Relaxed surfaces of GaMgCoO4 (Imma)

Miller indices refer to the conventional cell with roughly a = 5.8 Å, b = 5.8 Å, c = 8.2 Å. A slab's termination, or an adsorbate's site, needn't be the most stable one. Unless it was free, the lattice is the bulk crystal's, which may come from another functional.

A (001) slab (8 Co, 8 Ga, 8 Mg and 32 O atoms), relaxed in r2SCAN with the first 15 atoms held:
56
Lattice="8.2101 0 0 0.0326 8.21 0 0 0 22.5415" pbc="T T F"
O 1.902 2.213 6.641
O 0.051 4.074 6.616
O 6.148 6.189 6.617
O 4.297 8.05 6.64
O 8.056 0.022 6.879
O 6.322 2.03 6.874
Ga 0.057 2.07 6.899
Ga 2.047 4.057 6.898
Mg 6.188 4.116 6.919
O 4.097 4.26 6.882
O 2.098 6.006 6.891
Mg 8.218 6.145 6.919
Ga 4.154 6.206 6.899
Ga 6.142 8.195 6.898
Mg 3.085 1.027 7.654
O 6.288 0.125 8.815
O 8.082 1.929 8.815
Co 6.137 2.06 8.828
O 2.184 4.233 8.807
O 4.008 6.032 8.807
Co 0.006 0.011 8.884
O 4.199 2.167 8.884
O 6.003 3.961 8.888
Co 4.104 4.103 8.855
Co 2.094 6.156 8.857
O 0.19 6.317 8.906
O 1.982 8.1 8.904
Mg 1.055 3.065 9.897
Mg 5.198 7.139 9.895
O 6.019 2.18 10.683
O 4.165 4.044 10.762
O 2.032 6.21 10.774
Ga 4.099 2.094 10.918
Ga 6.124 4.108 10.908
Ga 0.079 6.096 10.86
O 0.132 8.117 10.893
Ga 2.145 8.154 10.872
O 4.066 0.072 10.992
O 2.148 1.9 10.984
O 8.139 4.148 10.995
O 6.34 6.054 10.983
Mg 7.013 1.198 11.893
Mg 3.125 5.101 12.098
O 3.985 1.861 12.825
Co 2.095 2.011 12.829
Co 0.051 3.995 12.835
O 6.357 4.224 12.82
Co 6.222 6.114 12.826
Co 4.246 8.166 12.836
O 2.234 0.056 12.869
O 8.175 5.972 12.864
O 0.193 2.01 12.999
O 1.895 3.835 12.966
O 4.4 6.322 12.965
O 6.233 8.016 12.997
Mg 0.355 7.88 13.21
